Relaxed surfaces of Ho4BS3 (R-3m)

Miller indices refer to the conventional cell with roughly a = 3.9 Å, c = 38.1 Å. A slab's termination, or an adsorbate's site, needn't be the most stable one. Unless it was free, the lattice is the bulk crystal's, which may come from another functional.

A (01-15) slab (8 B, 32 Ho and 24 S atoms, net moment 3.1 μB), relaxed in r2SCAN:
64
Lattice="3.8202 0 0 0 27.9873 0 0 0 27.5028" pbc="T T F"
S 3.608 23.758 7.969
Ho 1.476 25.833 8.029
S 1.989 10.22 8.464
Ho 0.063 12.151 8.501
Ho 1.762 22.082 8.796
S 3.712 20.153 8.916
S 2.023 6.484 9.038
Ho 0.095 8.402 9.076
B 3.282 26.743 9.236
Ho 0.13 4.694 9.712
Ho 1.836 18.404 9.705
S 2.078 2.731 9.781
S 3.774 16.48 9.915
Ho 0.217 0.734 10.276
B 2.118 26.813 10.36
Ho 1.936 14.395 10.484
B 0.031 12.735 10.789
Ho 0.032 24.927 10.997
S 1.883 22.84 11.302
Ho 1.96 11.008 11.361
S 0.079 8.938 11.621
Ho 3.779 20.879 11.681
Ho 2.003 6.991 11.866
S 1.876 19.011 12.218
S 0.098 5.099 12.263
Ho 2.01 3.187 12.572
Ho 3.793 17.111 12.64
S 0.089 1.235 12.903
S 1.901 15.204 13.101
Ho 1.982 27.084 13.116
Ho 0.039 13.105 13.479
B 0.04 25.392 13.506
B 1.95 11.38 13.946
Ho 1.949 23.667 13.973
Ho 0.072 9.688 14.335
S 3.811 21.568 14.351
S 1.999 7.549 14.549
Ho 1.883 19.661 14.812
Ho 0.1 5.598 14.88
S 2.008 3.685 15.189
S 3.786 17.761 15.234
Ho 0.093 1.794 15.586
Ho 1.869 15.893 15.771
S 1.989 27.834 15.831
S 3.793 13.932 16.15
Ho 0.05 25.764 16.09
Ho 1.942 11.845 16.455
B 1.941 24.037 16.663
Ho 0.026 22.377 16.968
B 0.207 9.959 17.092
Ho 2.127 8.05 17.176
S 1.864 20.292 17.537
Ho 2.04 4.091 17.74
S 0.168 6.054 17.671
Ho 3.746 18.368 17.747
B 1.372 10.029 18.215
Ho 2.005 0.383 18.376
S 0.113 2.301 18.414
S 1.802 16.619 18.536
Ho 3.672 14.69 18.656
Ho 1.973 24.621 18.951
S 0.079 26.552 18.988
Ho 3.386 10.939 19.423
S 1.698 13.014 19.483

A (01-15) slab (4 B, 16 Ho and 12 S atoms, net moment 1.6 μB), relaxed in r2SCAN with the first 12 atoms held:
32
Lattice="3.8202 0 0 1.9101 13.9937 0 0 0 27.2063" pbc="T T F"
Ho 1.91 8.351 11.625
S 3.82 6.244 11.922
Ho 1.91 4.328 12.301
S 3.82 2.434 12.688
Ho 1.91 0.54 13.076
S 1.91 12.619 13.455
Ho 3.82 10.511 13.751
B 1.91 8.779 14.209
Ho 3.82 7.047 14.666
S 1.91 4.94 14.962
Ho 3.82 3.025 15.341
S 1.91 1.131 15.729
Ho 3.82 12.886 7.896
B 1.91 11.423 8.319
Ho 3.82 9.644 8.699
S 1.91 7.519 8.779
Ho 3.82 5.707 9.385
S 1.91 3.779 9.495
Ho 3.82 1.928 10.069
S 3.82 13.959 10.408
Ho 1.91 11.815 10.801
B 3.82 10.063 11.18
Ho 1.91 13.263 16.125
S 3.82 11.305 16.486
Ho 1.91 9.139 16.939
B 3.82 7.362 17.111
Ho 1.91 5.769 17.536
S 3.82 3.65 18.101
Ho 1.91 1.717 18.242
S 1.91 13.879 18.921
Ho 3.82 11.819 19.056
S 1.91 10.177 19.547

A (01-12) slab (4 B, 16 Ho and 12 S atoms, net moment 1.8 μB), relaxed in r2SCAN with the first 12 atoms held:
32
Lattice="3.8202 0 0 0 13.0493 0 0 0 29.1678" pbc="T T F"
Ho 1.91 6.599 12.525
Ho 0 12.95 12.495
S 0 4.847 13.343
B 1.91 11.372 13.343
Ho 1.91 3.096 14.162
Ho 0 9.794 14.192
S 0 1.321 14.976
S 1.91 7.814 14.971
Ho 0 6.04 15.785
Ho 1.91 12.39 15.756
S 1.91 4.288 16.604
B 0 10.813 16.604
Ho 0 10.805 7.939
S 1.91 8.919 8.386
Ho 1.91 0.387 9.404
Ho 0 7.285 9.405
S 1.91 5.429 9.93
B 0 11.951 10.011
Ho 0 3.742 10.876
Ho 1.91 10.347 11.006
S 1.91 1.922 11.697
S 0 8.403 11.747
Ho 1.91 9.112 17.378
Ho 0 2.653 17.454
S 1.91 0.911 18.135
B 0 10.821 18.179
S 0 7.235 18.321
Ho 1.91 5.388 18.945
Ho 1.91 11.813 19.633
S 0 3.829 20.078
Ho 1.91 1.96 20.527
S 0 0.137 21.157

A (01-18) slab (4 B, 16 Ho and 12 S atoms, net moment 2.4 μB), relaxed in r2SCAN:
32
Lattice="3.8202 0 0 0 15.5965 0 0 0 23.7463" pbc="T T F"
S 1.91 2.223 7.539
S 1.91 6.07 7.649
S 1.91 13.918 7.707
Ho 0 0.299 7.932
Ho 0 4.158 7.872
Ho 0 11.683 7.887
Ho 0 8.214 7.987
B 1.91 10.016 7.984
Ho 1.91 2.226 10.374
S 0 0.31 10.539
S 0 4.207 10.469
B 0 8.085 10.549
Ho 1.91 9.899 10.479
Ho 1.91 13.976 10.508
Ho 1.91 6.326 10.589
S 0 12.027 10.597
S 1.91 2.324 13.149
Ho 0 0.374 13.239
B 1.91 6.265 13.197
Ho 0 8.024 13.157
S 1.91 14.041 13.208
Ho 0 4.452 13.267
S 1.91 10.143 13.277
Ho 0 12.124 13.372
B 0 4.334 15.762
Ho 1.91 6.136 15.759
Ho 1.91 14.051 15.815
Ho 1.91 2.668 15.859
Ho 1.91 10.193 15.874
S 0 0.433 16.039
S 0 8.281 16.097
S 0 12.127 16.207

A (0 1 -1 11) slab (5 B, 20 Ho and 15 S atoms, net moment 2.2 μB), relaxed in r2SCAN with the first 15 atoms held:
40
Lattice="3.8202 0 0 1.9101 17.6797 0 0 0 26.9273" pbc="T T F"
S 3.82 8.795 11.258
Ho 1.91 10.876 11.704
B 3.82 12.66 11.871
Ho 1.91 14.443 12.037
S 3.82 16.524 12.483
Ho 3.82 0.773 12.787
S 1.91 2.685 13.074
Ho 3.82 4.597 13.361
S 1.91 6.526 13.665
Ho 3.82 8.606 14.111
B 1.91 10.39 14.277
Ho 3.82 12.173 14.444
S 1.91 14.254 14.89
Ho 3.82 16.183 15.193
S 3.82 0.415 15.481
S 1.91 3.649 7.634
Ho 3.82 5.385 8.089
S 1.91 7.396 8.1
Ho 3.82 9.239 8.703
S 1.91 11.126 8.748
Ho 3.82 13.152 9.355
B 1.91 14.933 9.598
Ho 3.82 16.593 9.747
S 3.82 1.065 10.056
Ho 1.91 3.022 10.213
S 3.82 4.937 10.676
Ho 1.91 6.874 10.914
Ho 1.91 2.265 15.834
S 3.82 4.218 16.038
Ho 1.91 6.332 16.475
B 3.82 8.161 16.74
Ho 1.91 9.941 16.788
S 3.82 11.988 17.403
Ho 1.91 13.88 17.451
Ho 3.82 0.009 18.032
S 3.82 15.728 18.047
S 1.91 1.872 18.615
Ho 3.82 4.032 18.74
B 1.91 5.706 18.905
Ho 3.82 7.314 19.123
